Relaxed structures from a DFT study of an O vacancy near the interface of monoclinic HfO2(001) on amorphous SiO2

They can include metastable forms and reference structures, such as a clean host or a free molecule. Learned potentials proposed many of the starting structures, and made any amorphous part.

A periodic cell (Hf100O355Si78, charge -1, net moment 1 μB), relaxed in HSE06:
533
Lattice="11.5873 11.5557 0 -11.3424 11.5557 0 0 0 26.6217" pbc="T T T"
O -0.964 1.83 0.11
O 0.527 4.082 0.055
O 2.874 8.645 0.091
O -3.526 8.836 0.104
O 7.939 8.835 0.105
O -8.009 11.326 0.094
O 3.456 11.327 0.092
O -0.842 13.386 0.11
O 0.65 15.638 0.057
O 2.999 20.202 0.094
O 1.172 6.737 0.203
O 1.3 18.293 0.213
O -5.18 15.709 0.309
O 6.284 15.711 0.312
O -1.83 5.299 0.521
O 0.587 9.311 0.511
O -8.561 13.856 0.514
O 2.904 13.857 0.513
O -1.706 16.854 0.523
O 0.71 20.866 0.517
O -3.885 11.816 0.62
O 7.579 11.816 0.622
Hf -5.775 11.41 0.688
Hf 5.689 11.409 0.688
O -6.015 7.024 0.76
O 5.444 7.022 0.766
Hf 3.536 6.784 0.959
Hf -1.468 9.018 0.975
Hf 3.665 18.341 0.959
Hf -1.346 20.573 0.979
Hf 0.786 2.234 1.228
Hf 0.908 13.79 1.229
Hf -3.705 4.489 1.255
Hf -3.582 16.044 1.254
Hf -2.219 12.349 1.413
Hf 9.246 12.347 1.413
Hf -6.61 14.752 1.397
Hf 4.853 14.753 1.397
Hf 0.128 5.589 1.586
Hf -9.057 10.102 1.559
Hf 2.408 10.102 1.555
Hf 0.252 17.144 1.592
Hf -4.645 7.994 1.68
Hf 6.818 7.992 1.68
O 3.617 4.9 1.755
O -10.145 11.874 1.78
O 1.321 11.875 1.779
O -3.026 14.244 1.818
O 8.437 14.243 1.815
O 3.742 16.46 1.761
O -5.609 9.735 1.889
O 5.856 9.735 1.888
O -0.839 7.354 2
O -0.714 18.91 2.005
O -1.337 10.693 2.397
O 10.128 10.692 2.399
O -5.871 13.004 2.362
O 5.595 13.006 2.362
O 0.909 3.78 2.544
O -3.721 6.17 2.463
O 1.033 15.334 2.546
O -3.599 17.725 2.462
O -8.179 8.358 2.568
O 3.288 8.362 2.566
O -0.641 1.747 2.74
O -2.848 8.671 2.718
O 8.617 8.67 2.717
O -0.518 13.302 2.741
O 1.686 6.277 2.804
O -7.606 10.964 2.785
O 3.86 10.966 2.782
O -5.038 15.574 2.825
O 6.427 15.575 2.829
O 1.803 17.827 2.821
O -1.137 5.12 3.227
O -7.793 14.413 3.231
O 3.67 14.412 3.228
O -1.015 16.673 3.228
O 1.25 9.742 3.267
O -3.198 12.116 3.285
O 8.269 12.117 3.286
O 1.373 21.296 3.272
O -5.576 7.583 3.491
O 5.893 7.588 3.494
Hf 2.622 4.623 3.696
Hf -1.97 6.973 3.712
Hf -11.125 11.56 3.66
Hf 0.341 11.56 3.658
Hf 7.27 13.849 3.695
Hf -4.195 13.851 3.697
Hf 2.744 16.175 3.702
Hf -1.849 18.528 3.715
Hf -6.627 9.352 3.751
Hf 4.839 9.354 3.752
Hf -7.371 12.613 4.039
Hf 4.095 12.611 4.038
Hf 1.772 7.935 4.131
Hf -2.798 10.303 4.104
Hf 8.668 10.301 4.105
Hf 1.893 19.489 4.137
Hf -0.604 3.356 4.163
Hf -5.148 5.691 4.182
Hf -0.482 14.911 4.165
Hf -5.025 17.246 4.181
O -9.404 12.348 4.41
O 2.062 12.348 4.41
O -2.608 3.043 4.506
O 4.323 5.397 4.469
O -4.808 10.032 4.459
O 6.658 10.036 4.457
O -2.484 14.593 4.511
O 4.446 16.947 4.481
O -0.237 7.566 4.556
O -0.114 19.115 4.565
O -0.918 10.56 5.043
O 10.549 10.559 5.046
O -5.477 12.876 5.036
O 5.987 12.879 5.036
O 1.311 3.641 5.1
O -3.246 5.937 5.115
O 1.433 15.197 5.102
O -3.122 17.49 5.113
O -7.819 8.255 5.159
O 3.645 8.256 5.155
O -0.307 1.472 5.337
O -7.083 10.724 5.349
O 4.385 10.727 5.348
O -0.182 13.026 5.337
O 2.066 6.081 5.393
O -2.508 8.389 5.369
O -4.734 15.339 5.38
O 6.732 15.339 5.388
O 2.193 17.635 5.414
O -2.385 19.945 5.365
O 1.366 8.973 5.912
O -3.182 11.302 5.923
O 8.285 11.3 5.925
O -7.744 13.596 5.905
O 3.721 13.605 5.902
O 1.488 20.528 5.919
O -0.965 4.385 5.954
O -5.507 6.596 6.049
O 5.96 6.588 6.049
O -0.84 15.94 5.956
Hf 1.598 1.744 6.291
Hf -2.98 4.059 6.349
Hf -0.607 8.624 6.342
Hf -5.181 10.965 6.3
Hf 6.286 10.957 6.303
Hf 1.72 13.296 6.292
Hf -0.488 20.178 6.345
Hf 3.928 6.361 6.373
Hf -2.86 15.614 6.356
Hf 4.053 17.914 6.381
Hf -8.356 9.658 6.75
Hf -1.434 11.978 6.718
Hf 10.031 11.977 6.717
Hf -6.022 14.317 6.729
Hf 5.444 14.308 6.724
Hf 0.78 5.07 6.789
Hf -3.763 7.353 6.794
Hf 3.11 9.653 6.754
Hf 0.895 16.623 6.797
Hf -3.641 18.905 6.796
O -9.325 11.447 7.04
O 2.143 11.449 7.038
O 4.358 4.534 7.126
O -4.749 9.126 7.102
O 6.717 9.125 7.097
O -2.356 13.795 7.137
O 9.095 13.795 7.128
O 4.493 16.091 7.142
O -0.158 6.856 7.221
O -0.017 18.418 7.237
O -0.583 10.278 7.639
O -0.457 21.835 7.643
O 1.646 3.356 7.711
O -5.137 12.599 7.658
O 6.334 12.604 7.659
O 1.776 14.911 7.713
O -2.897 5.656 7.766
O -7.464 7.958 7.765
O 4.01 7.956 7.759
O -2.747 17.214 7.757
O 0.108 1.29 7.949
O -6.68 10.518 7.932
O 4.789 10.517 7.933
O 2.445 5.926 8.004
O -2.112 8.195 8.03
O 0.231 12.844 7.95
O -4.322 15.16 7.975
O 7.147 15.179 7.994
O 2.576 17.47 8.04
O -1.984 19.755 8.019
O 2.013 9.307 8.498
O -2.515 11.634 8.514
O 8.959 11.643 8.516
O -7.054 13.997 8.545
O 4.407 13.988 8.538
O 2.134 20.859 8.508
O -0.304 4.717 8.614
O -0.185 16.264 8.618
O -4.799 7.036 8.676
O 6.685 7.045 8.676
Hf -5.799 8.808 8.942
Hf -10.372 11.119 8.878
Hf 1.097 11.107 8.877
Hf -3.431 13.427 8.903
Hf 8.044 13.43 8.904
Hf 3.33 4.237 8.988
Hf 5.669 8.804 8.96
Hf 3.446 15.76 8.976
Hf -1.23 6.519 9.067
Hf -1.122 18.072 9.067
Hf 4.833 12.147 9.292
Hf -6.637 12.161 9.287
Hf 0.173 2.905 9.377
Hf -4.362 5.208 9.438
Hf -2.088 9.832 9.362
Hf 9.384 9.828 9.362
Hf 0.276 14.45 9.383
Hf -4.265 16.766 9.446
Hf 2.504 7.538 9.468
Hf 2.607 19.109 9.458
O -4.076 9.534 9.728
O 7.4 9.552 9.721
O -8.633 11.818 9.665
O 2.835 11.819 9.663
O -6.25 16.482 9.815
O -1.818 2.447 9.862
O 0.509 7.138 9.905
O -1.704 13.994 9.877
O 5.221 16.446 9.862
O 0.651 18.65 9.923
O -0.213 10.142 10.196
O -0.079 21.7 10.202
O 2.037 3.183 10.308
O -4.756 12.388 10.253
O 6.721 12.413 10.253
O 2.14 14.742 10.306
O -2.498 5.384 10.393
O -7.04 7.737 10.388
O 4.407 7.789 10.379
O -2.386 16.961 10.414
O 0.472 1.001 10.55
O -6.33 10.226 10.513
O 5.16 10.252 10.515
O -4.005 14.821 10.512
O 7.472 14.855 10.532
O 2.78 5.65 10.575
O 0.596 12.55 10.551
O 2.96 17.157 10.636
O -1.78 7.921 10.733
O -1.646 19.488 10.702
O 2.099 8.848 11.101
O -2.498 10.95 11.134
O 8.977 10.966 11.132
O -7.018 13.177 11.072
O 4.448 13.184 11.067
O 2.229 20.383 11.108
O -0.198 3.881 11.243
O -0.098 15.438 11.254
O -4.747 6.123 11.511
Hf -9.016 12.777 11.528
Hf 2.452 12.755 11.531
Hf -2.226 3.633 11.582
Hf -4.405 10.458 11.602
Hf 7.065 10.471 11.597
Hf -2.149 15.211 11.584
Hf 4.834 17.481 11.624
Hf 4.803 5.899 11.656
Hf 0.123 8.255 11.706
Hf 0.223 19.794 11.709
Hf -0.711 11.54 11.829
Hf 10.763 11.531 11.829
Hf -5.207 13.758 11.799
Hf 6.26 13.766 11.792
Hf 3.858 9.439 11.894
Hf -7.618 9.467 11.897
Hf 1.597 4.62 12.015
Hf 1.671 16.146 12.028
O -8.448 11.141 12.342
O 3.033 11.133 12.34
Hf -3.047 7.035 12.381
O -3.942 8.759 12.377
O 7.558 8.78 12.375
Hf -2.983 18.591 12.386
O -6.295 15.394 12.543
O 5.137 15.419 12.49
O 1.463 6.869 12.554
O 1.583 18.422 12.572
O -0.452 9.843 12.704
O -0.322 21.389 12.708
O 2.554 2.892 12.843
O -1.702 13.186 12.808
O 9.765 13.212 12.796
O 2.667 14.446 12.843
O -4.142 12.218 12.883
O 7.333 12.239 12.873
O -7.463 7.707 12.996
O -3.72 14.612 13.037
O 7.744 14.636 13.041
O -2.109 4.952 13.08
O 3.961 7.788 13.079
O -6.014 10.497 13.088
O 5.469 10.517 13.079
O -1.991 16.464 13.119
O -0.863 18.597 13.15
O -0.978 7.078 13.18
O -10.653 12.208 13.158
O 0.817 12.2 13.155
O 3.288 5.39 13.278
O 3.412 16.944 13.269
Si 4.121 14.667 13.537
O 0.481 4.779 13.631
Si 2.712 6.884 13.584
O -6.575 13.137 13.613
Si -3.09 13.247 13.644
O 4.907 13.163 13.599
Si 8.376 13.269 13.639
Si -7.343 14.654 13.556
Si 2.837 18.433 13.585
O 0.606 16.325 13.661
Si -0.863 5.582 13.923
Si -0.751 17.123 13.933
Si -6.315 11.596 14.238
Si 5.152 11.61 14.224
O 1.584 9.805 14.271
O 1.725 21.373 14.271
O -3.395 6.928 14.364
O -3.266 18.482 14.367
Si -10.641 11.275 14.465
Si 0.812 11.264 14.462
O 2.242 7.366 15.069
O -7.54 11.028 15.086
O -0.696 11.014 15.056
O 10.785 11.011 15.064
O 3.915 11.067 15.065
O -7.471 15.045 15.075
O 4.02 15.077 15.052
O 2.426 18.956 15.064
O -3.153 13.229 15.269
O 8.318 13.237 15.264
O -5.212 11.793 15.391
O 6.253 11.806 15.38
O -1.045 5.372 15.526
Si 1.601 8.777 15.535
O -0.915 16.942 15.54
Si 1.733 20.345 15.534
O -2.508 9.1 15.578
O 8.961 9.101 15.58
O 1.616 11.936 15.723
O -9.831 11.953 15.718
Si -3.238 7.649 15.774
Si -3.117 19.207 15.777
O 0.06 8.655 15.988
Si -1.122 9.775 16.018
O 0.187 20.188 15.951
Si -0.987 21.318 16.013
Si -4.459 12.933 16.231
Si 7.01 12.939 16.225
Si -8.571 11.112 16.305
Si 2.891 11.106 16.292
O -4.694 7.843 16.428
O 6.77 7.847 16.425
O -5.351 14.285 16.442
O 6.12 14.291 16.44
Si -6.744 15.127 16.496
Si 4.725 15.13 16.486
O -9.022 9.587 16.686
O 2.467 9.573 16.665
O 4.77 5.147 16.785
O 4.893 16.703 16.792
O -2.436 6.866 16.977
O -2.318 18.429 16.985
Si -1.205 5.829 17.062
Si -1.084 17.397 17.074
O -1.248 10.343 17.51
O 10.254 10.314 17.512
O -7.811 14.518 17.534
O 3.646 14.506 17.502
O 0.152 6.548 17.57
O -7.941 11.869 17.573
O 3.517 11.858 17.566
O 0.267 18.124 17.587
O -6.892 7.702 17.66
O 4.572 7.7 17.66
O -4.142 12.327 17.697
O 7.33 12.326 17.687
Si -5.383 8.309 17.79
Si 6.08 8.31 17.788
Si 4.197 6.142 17.93
O -5.147 9.894 17.883
O 6.313 9.896 17.878
Si 4.317 17.701 17.933
O 2.62 5.987 18.132
O 2.737 17.548 18.124
O -1.441 4.661 18.208
O -1.316 16.226 18.217
Si -8.273 13.237 18.378
Si 3.191 13.231 18.362
O 1.496 1.702 18.703
Si -4.436 11.081 18.718
Si 7.035 11.08 18.707
O 1.619 13.26 18.698
Si 1.198 6.361 18.774
Si 1.322 17.923 18.782
Si -1.408 10.592 19.078
Si 10.068 10.581 19.076
O -4.817 7.689 19.192
O 6.649 7.692 19.19
O 4.97 5.659 19.262
O 5.081 17.22 19.27
O -3.003 10.695 19.386
O 8.47 10.685 19.365
O -0.608 11.935 19.463
O 10.859 11.928 19.46
O 1.323 7.713 19.629
O 1.46 19.271 19.641
Si -0.756 4.373 19.68
O 0.649 5.177 19.726
O -7.38 13.273 19.706
O 4.095 13.275 19.683
Si -0.629 15.933 19.687
O 0.777 16.737 19.732
Si 0.384 1.464 19.857
O -0.718 9.388 19.919
O -5.518 11.388 19.874
O 5.961 11.395 19.87
Si 0.509 13.023 19.854
O -0.59 20.939 19.931
O -0.445 2.83 19.999
O -0.317 14.39 20.001
Si -5.334 6.432 20.06
Si 6.135 6.431 20.056
O -4.1 5.445 20.32
O -3.969 17.005 20.322
Si 0.725 8.917 20.494
O -9.643 10.124 20.463
O 1.819 10.122 20.452
Si 0.854 20.472 20.505
Si -6.525 12.339 20.694
Si 4.943 12.342 20.679
O -1.683 4.859 20.917
O -1.555 16.416 20.925
O -10.156 12.554 21.208
O 1.314 12.554 21.202
Si -3.146 5.011 21.548
O -6.005 6.829 21.489
O 5.46 6.826 21.485
O 3.806 11.539 21.547
O -5.511 13.275 21.517
O 5.947 13.28 21.512
Si -9.265 11.235 21.593
Si 2.202 11.233 21.581
O -7.66 11.54 21.567
Si -3.02 16.569 21.551
O 0.55 8.479 22.047
O -6.12 15.755 21.993
O 5.344 15.759 21.994
O 7.866 15.149 22.147
O -3.597 15.151 22.148
O 0.678 20.032 22.057
Si -5.098 14.559 22.378
Si 6.364 14.56 22.376
Si 5.031 5.704 22.57
Si 5.152 17.263 22.572
O -3.177 6.193 22.678
O -3.052 17.75 22.682
O -9.749 10.605 23.027
O 1.721 10.602 23.016
O 3.541 5.83 23.112
O 3.661 17.388 23.113
Si 0.748 9.331 23.405
Si 0.87 20.885 23.414
O -5.464 5.845 23.856
O -0.687 9.815 23.941
O -5.284 14.031 23.905
O 6.179 14.029 23.902
O -5.34 17.398 23.854
O -0.567 21.365 23.948
Si -4.07 6.613 23.982
Si -3.947 18.169 23.985
O -4.347 8.175 24.247
O 7.117 8.174 24.249
O -1.207 12.253 24.335
O 10.26 12.25 24.336
O -0.227 2.977 24.422
O 1.708 4.669 24.363
O -0.106 14.535 24.424
O 1.83 16.224 24.365
O -3.181 10.41 24.492
O 8.283 10.41 24.495
Si 3.215 5.174 24.565
O 1.334 8.41 24.594
O -7.811 12.989 24.593
O 3.654 12.99 24.591
Si 3.337 16.73 24.566
O 1.457 19.964 24.602
O -0.753 5.494 24.758
Si -1.655 10.762 24.8
Si 9.809 10.761 24.804
O -0.629 17.051 24.76
Si -6.535 13.988 24.905
Si 4.93 13.988 24.904
O -7.2 15.446 24.928
O 4.266 15.447 24.927
Si 0.332 4.352 25.069
Si 0.454 15.908 25.071
Si -0.367 1.605 25.214
Si -0.245 13.162 25.214
O -3.312 6.032 25.292
Si -4.189 9.416 25.295
Si 7.276 9.415 25.296
O -3.19 17.588 25.295
O 3.441 6.215 25.716
O -5.516 10.203 25.716
O 5.948 10.202 25.717
O -10.208 12.626 25.675
O 1.256 12.627 25.674
O 3.564 17.77 25.717
Si -1.777 6.213 25.774
Si -1.654 17.768 25.777
O -1.321 7.718 26.005
Si -8.574 12.651 25.986
Si 2.89 12.653 25.984
O -1.196 19.273 26.01
Si 1.377 8.218 26.193
Si 1.501 19.773 26.2
O -1.491 10.757 26.415
O 9.973 10.757 26.418
O -6.132 13.388 26.373
O 5.333 13.389 26.373
